Relaxed structures: I-42d AgAlS2(101) on P4mm BaTiO3(100)

2 cells of AgAlS2(101) on 4 of BaTiO3(100), with [010] along [011]; the film is strained by −0.5% and −3.8% in the plane and +2.2% along its normal. The learned potential PET-MAD placed the film on the substrate, for up to three pairs of terminations. DFT then relaxed up to 6 Å on each side of the interface, with the rest of the substrate held and the rest of the film rigid, and the same atoms of each slab alone.

The strained slab of I-42d AgAlS2(101) alone (16 Ag, 16 Al and 32 S atoms), relaxed in r2SCAN+rVV10:
64
Lattice="3.9762 4.0379 0 -7.9523 8.0758 0 0 0 33.6" pbc="T T F"
S -1.393 5.777 7.228
S -7.357 7.796 7.228
S -1.93 2.259 8.084
S -3.918 8.316 8.085
Al 2.714 4.22 8.204
Al -3.25 6.239 8.204
Al -0.047 6.535 8.805
Al -6.011 8.554 8.805
S 1.567 2.69 9.281
S -4.397 4.709 9.281
Ag -0.844 3.043 10.237
Ag -2.831 9.1 10.238
S -0.576 5.514 10.771
S -6.54 7.533 10.771
Ag 2.899 3.382 11.298
Ag -3.065 5.401 11.298
S -1.312 1.732 12.322
S -3.3 7.789 12.322
Al 0.47 6.019 12.685
Al -5.495 8.038 12.685
S -3.863 4.092 13.34
S -5.851 10.149 13.34
Al 0.002 2.467 13.991
Al -1.986 8.524 13.991
S -0.166 4.667 14.361
S -6.13 6.686 14.361
Ag -2.512 4.941 15.313
Ag -4.5 10.998 15.313
S -0.5 1.357 15.883
S -2.488 7.414 15.883
Ag 1.007 5.372 16.487
Ag -4.957 7.391 16.487
S -3.188 3.704 17.402
S -5.177 9.761 17.402
Al 0.583 1.866 17.786
Al -1.405 7.923 17.786
S 0.227 3.976 18.441
S -5.737 5.995 18.441
Al -1.873 4.37 19.092
Al -3.861 10.427 19.092
S -0.052 0.514 19.462
S -2.04 6.571 19.462
Ag 1.578 4.825 20.414
Ag -4.386 6.844 20.414
S -2.375 3.261 20.984
S -4.363 9.318 20.984
Ag 1.101 1.186 21.594
Ag -0.887 7.243 21.594
S 0.926 3.579 22.511
S -5.038 5.597 22.511
Al -1.27 3.782 22.865
Al -3.258 9.839 22.865
S -1.664 5.882 23.581
S -7.629 7.901 23.581
Al 2.185 4.198 24.31
Al -3.779 6.217 24.31
S -2.091 2.415 24.463
S -4.079 8.472 24.463
Ag -0.38 7.297 25.192
Ag -6.344 9.316 25.192
Ag -0.335 3.164 25.86
Ag -2.323 9.221 25.86
S 1.948 3.41 26.367
S -4.016 5.429 26.367

The interface (16 Ag, 16 Al, 20 Ba, 60 O, 32 S and 20 Ti atoms), relaxed in r2SCAN+rVV10:
164
Lattice="3.9762 4.0379 0 -7.9523 8.0758 0 0 0 53.76" pbc="T T F"
O 0.096 1.929 7.126
O -1.941 3.887 7.148
O 2.035 3.887 7.148
O -3.88 5.967 7.126
O 0.096 5.967 7.126
O -5.917 7.925 7.148
O -1.941 7.925 7.148
O -3.88 10.005 7.126
Ti -2.064 2.096 7.258
Ti 1.912 2.096 7.258
Ti -6.04 6.134 7.258
Ti -2.064 6.134 7.258
Ba -0.019 4.047 9.059
Ba 3.957 4.047 9.059
O -1.966 6.004 9.139
O 2.011 6.004 9.139
Ba -3.995 8.085 9.059
Ba -0.019 8.085 9.059
O -5.942 10.042 9.139
O -1.966 10.042 9.139
O 0.048 1.962 11.126
Ti -2.057 2.101 11.144
Ti 1.919 2.101 11.144
O -1.969 3.935 11.129
O 2.007 3.935 11.129
O -3.928 6 11.126
O 0.048 6 11.126
Ti -6.033 6.139 11.144
Ti -2.057 6.139 11.144
O -5.945 7.973 11.129
O -1.969 7.973 11.129
O -3.928 10.038 11.126
Ba 0 0.013 13.112
Ba -3.976 4.051 13.112
Ba 0 4.051 13.112
O -1.988 6.012 13.112
O 1.988 6.012 13.112
Ba -3.976 8.088 13.112
O -5.964 10.05 13.112
O -1.988 10.05 13.112
O 0 1.974 15.1
Ti -1.988 2.087 15.1
Ti 1.988 2.087 15.1
O -1.988 3.953 15.1
O 1.988 3.953 15.1
O -3.976 6.012 15.1
O 0 6.012 15.1
Ti -5.964 6.125 15.1
Ti -1.988 6.125 15.1
O -5.964 7.991 15.1
O -1.988 7.991 15.1
O -3.976 10.05 15.1
Ba 0 0.013 17.088
Ba -3.976 4.051 17.088
Ba 0 4.051 17.088
O -1.988 6.012 17.088
O 1.988 6.012 17.088
Ba -3.976 8.088 17.088
O -5.964 10.05 17.088
O -1.988 10.05 17.088
O 0 1.974 19.076
Ti -1.988 2.087 19.076
Ti 1.988 2.087 19.076
O -1.988 3.953 19.076
O 1.988 3.953 19.076
O -3.976 6.012 19.076
O 0 6.012 19.076
Ti -5.964 6.125 19.076
Ti -1.988 6.125 19.076
O -5.964 7.991 19.076
O -1.988 7.991 19.076
O -3.976 10.05 19.076
O 1.951 6.043 21.044
O -1.948 10.01 21.041
O -5.974 10.051 21.024
Ba 0.002 0.011 21.059
Ba -3.973 4.042 21.071
Ba 0.047 4.005 21.066
O -1.994 6.026 21.088
Ba -4.009 8.127 21.064
Ti -1.973 6.07 22.904
O -3.985 10.063 23.037
O -0.018 1.986 23.058
Ti 2.013 2.074 23.126
O 1.992 3.981 23.089
O -5.954 8 23.063
Ti -1.951 2.064 23.155
O -1.999 4.04 23.17
O -3.911 6.002 23.215
O -0.068 5.999 23.162
Ti -5.96 6.122 23.152
O -1.983 7.928 23.188
O -2.085 10.065 24.95
Ba -0.002 0.008 25.041
O 2.007 6.016 24.957
O -5.966 10.009 24.957
Ba 0.028 4.037 25.109
Ba 0.004 8.047 25.138
Ba -3.984 8.127 25.089
O -1.569 6.122 26.045
S -4.233 6.188 27.634
Al -2.017 5.883 27.684
S 1.879 4.238 27.805
S -1.618 3.695 28.279
S -3.615 9.735 28.452
Al -4.322 11.746 28.936
Al 0.351 3.451 29.233
Al -1.505 9.351 29.196
S -1.256 7.142 29.456
S 0.878 1.262 29.732
Ag -2.84 3.059 30.399
Ag -4.641 8.786 30.578
S 0.902 4.537 31.142
S -5.005 6.372 31.135
Ag 3.399 4.484 31.616
Ag -2.464 6.53 31.567
S -2.331 4.116 32.631
S -4.321 10.201 32.644
Al -0.141 3.893 33.017
Al -2.129 9.95 33.017
S 0.216 1.783 33.671
S -1.773 7.84 33.671
Al 0.327 7.446 34.323
Al -5.637 9.465 34.323
S 0.495 5.246 34.693
S -5.469 7.265 34.693
Ag 2.841 4.972 35.645
Ag -3.123 6.991 35.645
S -3.147 4.518 36.215
S -5.135 10.575 36.215
Ag -0.678 4.541 36.819
Ag -2.666 10.598 36.819
S -0.459 2.171 37.733
S -2.447 8.228 37.733
Al 1.734 1.99 38.118
Al -0.254 8.047 38.118
S 0.102 5.936 38.772
S -5.862 7.956 38.772
Al 2.202 5.542 39.424
Al -3.762 7.561 39.424
S 2.369 3.342 39.793
S -3.595 5.361 39.793
Ag -1.249 5.088 40.746
Ag -3.237 11.144 40.746
S -1.272 2.614 41.316
S -3.26 8.671 41.316
Ag 1.216 2.67 41.925
Ag -0.772 8.727 41.925
S -0.597 6.334 42.843
S -6.561 8.353 42.843
Al 1.6 6.131 43.196
Al -4.365 8.15 43.196
S 1.994 4.031 43.912
S -3.971 6.05 43.912
Al -1.856 5.715 44.642
Al -3.844 11.772 44.642
S -1.556 3.46 44.794
S -3.544 9.517 44.794
Ag 0.709 2.615 45.524
Ag -1.279 8.672 45.524
Ag 0.664 6.749 46.191
Ag -5.3 8.768 46.191
S 0.37 0.446 46.699
S -1.619 6.503 46.699

The interface (16 Ag, 16 Al, 20 Ba, 60 O, 32 S and 20 Ti atoms), relaxed in r2SCAN+rVV10:
164
Lattice="3.9762 4.0379 0 -7.9523 8.0758 0 0 0 53.76" pbc="T T F"
O 0.096 1.929 7.175
O -1.941 3.887 7.197
O 2.035 3.887 7.197
O -3.88 5.967 7.175
O 0.096 5.967 7.175
O -5.917 7.925 7.197
O -1.941 7.925 7.197
O -3.88 10.005 7.175
Ti -2.064 2.096 7.307
Ti 1.912 2.096 7.307
Ti -6.04 6.134 7.307
Ti -2.064 6.134 7.307
Ba -0.019 4.047 9.108
Ba 3.957 4.047 9.108
Ba -3.995 8.085 9.108
Ba -0.019 8.085 9.108
O -1.966 6.004 9.187
O 2.011 6.004 9.187
O -5.942 10.042 9.187
O -1.966 10.042 9.187
O 0.048 1.962 11.175
Ti -2.057 2.101 11.192
Ti 1.919 2.101 11.192
O -1.969 3.935 11.177
O 2.007 3.935 11.177
O -3.928 6 11.175
O 0.048 6 11.175
Ti -6.033 6.139 11.192
Ti -2.057 6.139 11.192
O -5.945 7.973 11.177
O -1.969 7.973 11.177
O -3.928 10.038 11.175
Ba 0 0.013 13.16
Ba -3.976 4.051 13.16
Ba 0 4.051 13.16
O -1.988 6.012 13.16
O 1.988 6.012 13.16
Ba -3.976 8.088 13.16
O -5.964 10.05 13.16
O -1.988 10.05 13.16
O 0 1.974 15.149
Ti -1.988 2.087 15.149
Ti 1.988 2.087 15.149
O -1.988 3.953 15.149
O 1.988 3.953 15.149
O -3.976 6.012 15.149
O 0 6.012 15.149
Ti -5.964 6.125 15.149
Ti -1.988 6.125 15.149
O -5.964 7.991 15.149
O -1.988 7.991 15.149
O -3.976 10.05 15.149
Ba 0 0.013 17.137
Ba -3.976 4.051 17.137
Ba 0 4.051 17.137
O -1.988 6.012 17.137
O 1.988 6.012 17.137
Ba -3.976 8.088 17.137
O -5.964 10.05 17.137
O -1.988 10.05 17.137
O 0 1.974 19.125
Ti -1.988 2.087 19.125
Ti 1.988 2.087 19.125
O -1.988 3.953 19.125
O 1.988 3.953 19.125
O -3.976 6.012 19.125
O 0 6.012 19.125
Ti -5.964 6.125 19.125
Ti -1.988 6.125 19.125
O -5.964 7.991 19.125
O -1.988 7.991 19.125
O -3.976 10.05 19.125
Ba -0.006 4.041 21.105
Ba 3.971 4.039 21.091
Ba -3.974 4.056 21.099
O -1.959 6.003 21.121
O 1.976 6.025 21.149
Ba -3.985 8.094 21.077
O -1.975 10.04 21.066
O -5.979 10.056 21.081
O -0.018 1.962 23.135
Ti 1.955 2.06 23.141
O 1.99 3.963 23.115
O -3.928 6.019 23.083
Ti -5.984 6.119 23.112
Ti -2.01 6.147 23.136
Ti 1.962 6.081 23.124
O -5.971 8.021 23.072
O -1.969 8.01 23.094
O -3.968 10.06 23.098
O -1.994 3.938 23.2
O 0.01 6.005 23.167
O -5.892 6.038 24.935
Ba -0.008 3.999 25.008
Ba -4.027 8.117 24.979
O -5.977 10.036 25.009
Ba -3.978 4.103 25.053
O -2.014 6.116 25.115
Ba -3.952 12.044 25.056
O 1.988 5.916 25.151
Ag 1.934 5.647 27.334
Ag -2.193 6.698 27.394
S -1.503 4.082 27.795
S -3.087 9.213 27.776
Ag -5.31 9.593 28.728
Ag 0.324 7.567 28.924
S 1.834 3.948 29.149
S -4.066 6.021 29.309
Al -0.371 4.127 29.678
Al -2.298 10.021 29.651
S -6.727 8.149 30.198
S -0.682 6.159 30.604
Al 3.139 4.546 30.934
Al -2.833 6.669 31.035
S -0.913 2.706 31.33
S -3.015 8.851 31.443
Ag -5.467 9.089 32.231
Ag 0.821 7.145 32.439
S 2.592 3.531 32.897
S -3.373 5.55 32.897
Ag 0.123 3.508 33.501
Ag -1.865 9.565 33.501
S -0.096 5.878 34.416
S -6.061 7.897 34.416
Al 3.675 4.04 34.8
Al -2.289 6.059 34.8
S -0.657 2.112 35.455
S -2.645 8.169 35.455
Al 1.219 6.544 36.106
Al -4.745 8.563 36.106
S -2.924 4.707 36.476
S -4.912 10.764 36.476
Ag 0.694 2.962 37.428
Ag -1.295 9.018 37.428
S 0.717 5.435 37.998
S -5.247 7.454 37.998
Ag -1.752 5.412 38.602
Ag -3.74 11.469 38.602
S 0.017 1.724 39.517
S -1.971 7.781 39.517
Al 1.801 5.943 39.901
Al -4.163 7.963 39.901
S -2.531 4.016 40.556
S -4.519 10.073 40.556
Al 1.333 2.391 41.207
Al -0.655 8.448 41.207
S 1.165 4.591 41.577
S -4.799 6.61 41.577
Ag -1.186 4.915 42.566
Ag -3.174 10.972 42.566
S 0.791 1.335 43.109
S -1.197 7.392 43.109
Ag 2.293 5.131 43.751
Ag -3.671 7.149 43.751
S -1.926 3.532 44.545
S -3.914 9.589 44.545
Al -0.149 7.902 45.067
Al -6.113 9.921 45.067
Al -0.402 4.679 45.636
Al -6.367 6.698 45.636
S 1.632 3.923 45.85
S -4.332 5.942 45.85
S -0.854 6.525 46.639
S -6.818 8.544 46.639

The strained slab of I-42d AgAlS2(101) alone (16 Ag, 16 Al and 32 S atoms), relaxed in r2SCAN+rVV10:
64
Lattice="3.9762 4.0379 0 -7.9523 8.0758 0 0 0 33.6" pbc="T T F"
S -1.256 3.854 7.244
S -3.243 9.911 7.244
Ag -1.501 1.555 7.695
Ag -3.488 7.611 7.695
Ag 0.547 7.519 8.425
Ag -5.416 9.538 8.426
S 1.811 3.798 9.094
S -4.153 5.817 9.094
Al -0.435 4.086 9.287
Al -2.423 10.143 9.287
S -0.744 6.189 10.067
S -6.708 8.208 10.067
Al 3.124 4.615 10.733
Al -2.84 6.635 10.734
S -1.025 2.781 11.062
S -3.013 8.838 11.062
Ag 0.599 7.091 12.05
Ag -5.366 9.11 12.05
S 2.569 3.521 12.615
S -3.396 5.54 12.615
Ag 0.1 3.498 13.219
Ag -1.888 9.555 13.219
S -0.119 5.868 14.133
S -6.084 7.886 14.133
Al 3.652 4.03 14.518
Al -2.312 6.049 14.518
S -0.68 2.102 15.172
S -2.668 8.159 15.172
Al 1.197 6.534 15.824
Al -4.768 8.553 15.824
S -2.947 4.697 16.194
S -4.935 10.753 16.194
Ag 0.671 2.951 17.146
Ag -1.318 9.008 17.146
S 0.694 5.425 17.716
S -5.27 7.444 17.716
Ag -1.775 5.402 18.32
Ag -3.763 11.458 18.32
S -0.006 1.714 19.234
S -1.994 7.771 19.234
Al 1.778 5.933 19.619
Al -4.186 7.952 19.619
S -2.554 4.006 20.273
S -4.542 10.062 20.273
Al 1.31 2.381 20.925
Al -0.678 8.438 20.925
S 1.143 4.581 21.294
S -4.822 6.6 21.294
Ag -1.209 4.905 22.284
Ag -3.197 10.962 22.284
S 0.768 1.325 22.826
S -1.22 7.382 22.826
Ag 2.27 5.12 23.469
Ag -3.694 7.139 23.469
S -1.949 3.522 24.263
S -3.937 9.578 24.263
Al -0.172 7.892 24.785
Al -6.136 9.911 24.785
Al -0.425 4.668 25.354
Al -6.389 6.687 25.354
S 1.609 3.913 25.568
S -4.355 5.932 25.568
S -0.877 6.515 26.356
S -6.841 8.534 26.356
